Relaxed structures: Pnma IrGe(011) on P3221 SiO2(10-10)

2 cells of IrGe(011) on 3 of SiO2(10-10), with [100] along [0001]; the film is strained by +1.7% and −3.2% in the plane and +1.1% along its normal. The learned potential PET-MAD placed the film on the substrate, for up to three pairs of terminations. DFT then relaxed up to 6 Å on each side of the interface, with the rest of the substrate held and the rest of the film rigid, and the same atoms of each slab alone.

The strained slab of Pnma IrGe(011) alone (32 Ge and 32 Ir atoms), relaxed in r2SCAN+rVV10:
64
Lattice="0 5.3827 0 -14.622 0 0 0 0 25.6" pbc="T T F"
Ge -9.635 3.122 7.287
Ge -2.324 3.122 7.287
Ge -13.29 3.814 7.287
Ge -5.979 3.814 7.287
Ir -11.722 2.059 8.012
Ir -4.411 2.059 8.013
Ir -8.066 4.876 8.012
Ir -0.755 4.876 8.012
Ir -7.571 2.16 8.216
Ir -0.26 2.16 8.216
Ir -11.227 4.775 8.216
Ir -3.916 4.775 8.217
Ge -13.308 0.486 9.111
Ge -5.997 0.486 9.111
Ge -9.652 1.067 9.107
Ge -2.341 1.067 9.107
Ge -11.57 3.177 10.178
Ge -4.259 3.177 10.178
Ge -7.913 3.758 10.178
Ge -0.602 3.758 10.178
Ir -13.622 2.117 11.114
Ir -6.312 2.117 11.114
Ir -9.966 4.818 11.109
Ir -2.655 4.818 11.109
Ir -9.536 2.124 11.341
Ir -2.225 2.125 11.341
Ir -13.193 4.81 11.344
Ir -5.883 4.81 11.344
Ge -7.935 0.468 12.263
Ge -0.624 0.468 12.263
Ge -11.589 1.085 12.259
Ge -4.278 1.085 12.259
Ge -13.393 3.153 13.344
Ge -6.082 3.153 13.344
Ge -9.737 3.78 13.334
Ge -2.426 3.78 13.334
Ir -8.141 2.12 14.227
Ir -0.83 2.12 14.227
Ir -11.794 4.814 14.221
Ir -4.483 4.814 14.221
Ir -11.379 2.123 14.486
Ir -4.068 2.123 14.486
Ir -7.724 4.806 14.489
Ir -0.413 4.806 14.489
Ge -9.766 0.513 15.413
Ge -2.455 0.513 15.413
Ge -13.42 1.032 15.415
Ge -6.109 1.032 15.415
Ge -7.944 3.157 16.475
Ge -0.632 3.157 16.475
Ge -11.6 3.778 16.469
Ge -4.289 3.778 16.469
Ir -10.039 2.094 17.403
Ir -2.728 2.094 17.403
Ir -13.692 4.839 17.408
Ir -6.381 4.839 17.408
Ir -13.165 2.161 17.558
Ir -5.854 2.161 17.558
Ir -9.517 4.768 17.559
Ir -2.206 4.768 17.559
Ge -11.615 0.39 18.309
Ge -4.304 0.39 18.309
Ge -7.963 1.155 18.307
Ge -0.652 1.155 18.307

The interface (32 Ge, 32 Ir, 90 O and 45 Si atoms), relaxed in r2SCAN+rVV10:
199
Lattice="0 5.3827 0 -14.622 0 0 0 0 46.08" pbc="T T F"
O -13.638 3.945 6.808
O -8.764 3.945 6.808
O -3.89 3.945 6.808
O -11.87 0.761 7.046
O -6.996 0.761 7.046
O -2.122 0.761 7.046
Si -13.154 5.165 7.597
Si -8.28 5.165 7.597
Si -3.406 5.165 7.597
Si -10.784 1.584 7.815
Si -5.91 1.584 7.815
Si -1.036 1.584 7.815
O -14.216 1.032 7.903
O -9.342 1.032 7.903
O -4.468 1.032 7.903
O -11.064 2.802 8.759
O -6.19 2.802 8.759
O -1.316 2.802 8.759
O -12.652 4.863 9.161
O -7.778 4.863 9.161
O -2.904 4.863 9.161
Si -11.986 3.586 9.857
Si -7.112 3.586 9.857
Si -2.238 3.586 9.857
O -12.996 2.469 10.432
O -8.122 2.469 10.432
O -3.248 2.469 10.432
O -11.05 4.16 11.043
O -6.176 4.16 11.043
O -1.302 4.16 11.043
O -10.09 1.18 11.566
O -5.216 1.18 11.566
O -0.342 1.18 11.566
Si -13.493 1.802 11.811
Si -8.619 1.802 11.811
Si -3.745 1.802 11.811
Si -11.053 0 12.112
Si -6.179 0 12.112
Si -1.305 0 12.112
O -12.53 0.604 12.338
O -7.656 0.604 12.338
O -2.782 0.604 12.338
O -13.515 2.984 12.906
O -8.641 2.984 12.906
O -3.767 2.984 12.906
O -10.51 4.779 13.504
O -5.636 4.779 13.504
O -0.762 4.779 13.504
Si -14.449 3.588 14.072
Si -9.575 3.588 14.072
Si -4.701 3.588 14.072
O -10.51 2.398 14.641
O -5.636 2.398 14.641
O -0.762 2.398 14.641
O -13.515 4.193 15.239
O -8.641 4.193 15.239
O -3.767 4.193 15.239
O -12.53 1.19 15.807
O -7.656 1.19 15.807
O -2.782 1.19 15.807
Si -11.053 1.794 16.033
Si -6.179 1.794 16.033
Si -1.305 1.794 16.033
Si -13.49 0 16.333
Si -8.616 0 16.333
Si -3.742 0 16.333
O -10.093 0.604 16.559
O -5.219 0.604 16.559
O -0.345 0.604 16.559
O -11.078 2.984 17.127
O -6.204 2.984 17.127
O -1.33 2.984 17.127
O -12.947 4.779 17.725
O -8.073 4.779 17.725
O -3.199 4.779 17.725
Si -12.012 3.588 18.293
Si -7.138 3.588 18.293
Si -2.264 3.588 18.293
O -12.947 2.398 18.862
O -8.073 2.398 18.862
O -3.199 2.398 18.862
O -11.078 4.193 19.46
O -6.204 4.193 19.46
O -1.33 4.193 19.46
O -10.093 1.19 20.028
O -5.219 1.19 20.028
O -0.345 1.19 20.028
Si -13.49 1.794 20.254
Si -8.616 1.794 20.254
Si -3.742 1.794 20.254
Si -11.053 0 20.554
Si -6.179 0 20.554
Si -1.305 0 20.554
O -12.53 0.604 20.78
O -7.656 0.604 20.78
O -2.782 0.604 20.78
O -13.515 2.984 21.348
O -8.641 2.984 21.348
O -3.767 2.984 21.348
O -10.494 4.783 21.946
O -5.635 4.773 21.945
O -0.755 4.792 21.945
Si -14.468 3.576 22.49
Si -9.6 3.558 22.506
Si -4.657 3.631 22.547
O -10.563 2.354 22.989
O -0.786 2.371 22.994
O -5.583 2.514 23.283
O -3.681 4.35 23.619
O -13.558 4.097 23.705
O -8.669 4.061 23.726
O -12.551 1.037 24.101
O -7.585 1.006 24.206
O -2.786 1.413 24.263
Si -11.111 1.709 24.357
Si -1.257 1.903 24.46
Si -6.196 1.751 24.569
Si -3.641 0.13 24.744
Si -13.546 5.329 24.742
Si -8.646 5.303 24.768
O -10.146 0.507 24.852
O -0.398 0.595 24.922
O -5.144 0.63 25.091
O -11.274 2.915 25.435
O -1.079 3.177 25.465
O -6.475 2.771 25.809
O -2.961 4.953 26.091
O -13.032 4.669 26.176
O -8.183 4.694 26.22
O -13.423 1.966 26.535
O -8.998 2.161 26.466
Si -12.347 3.21 26.621
Si -7.753 3.189 26.75
Si -1.902 3.87 26.72
O -2.931 2.582 27.021
Ge -13.411 0.872 28.003
Ge -9.663 1.642 28.081
Ge -5.961 0.936 28.323
Ge -2.39 1.453 28.294
Ir -0.873 5.027 28.682
Ir -11.741 2.712 28.877
Ir -8.088 5.361 28.979
Ir -11.327 0.018 29.064
Ir -7.57 2.7 29.057
Ir -4.472 2.658 29.169
Ir -0.317 2.379 29.262
Ir -3.974 5.285 29.273
Ge -9.693 3.728 29.966
Ge -13.408 4.195 29.988
Ge -2.365 3.57 30.138
Ge -6.045 4.254 30.158
Ge -0.6 0.866 31.138
Ge -11.613 1.414 31.114
Ge -7.948 0.91 31.191
Ge -4.269 1.473 31.232
Ir -13.622 2.545 32.049
Ir -6.338 2.567 32.081
Ir -10.003 5.244 32.106
Ir -2.631 5.217 32.071
Ir -9.592 2.568 32.17
Ir -13.208 5.224 32.258
Ir -2.219 2.521 32.382
Ir -5.926 5.26 32.387
Ge -11.609 3.567 33.225
Ge -4.3 3.591 33.237
Ge -7.983 4.157 33.227
Ge -0.618 4.191 33.243
Ge -9.801 0.885 34.315
Ge -2.49 0.885 34.315
Ge -13.457 1.512 34.306
Ge -6.146 1.512 34.306
Ir -8.203 2.547 35.193
Ir -0.891 2.547 35.193
Ir -11.861 5.235 35.199
Ir -4.55 5.235 35.199
Ir -11.444 2.539 35.461
Ir -4.132 2.539 35.461
Ir -7.787 5.238 35.458
Ir -0.476 5.238 35.458
Ge -13.485 3.629 36.384
Ge -6.174 3.629 36.384
Ge -9.828 4.148 36.386
Ge -2.517 4.148 36.386
Ge -11.663 0.89 37.447
Ge -4.352 0.89 37.447
Ge -8.009 1.511 37.44
Ge -0.698 1.511 37.44
Ir -10.101 2.571 38.379
Ir -2.79 2.571 38.379
Ir -13.758 5.209 38.375
Ir -6.447 5.209 38.375
Ir -13.237 2.501 38.53
Ir -5.926 2.501 38.53
Ir -9.574 5.277 38.53
Ir -2.263 5.277 38.53
Ge -8.023 3.506 39.281
Ge -0.712 3.506 39.281
Ge -11.683 4.271 39.279
Ge -4.372 4.271 39.279
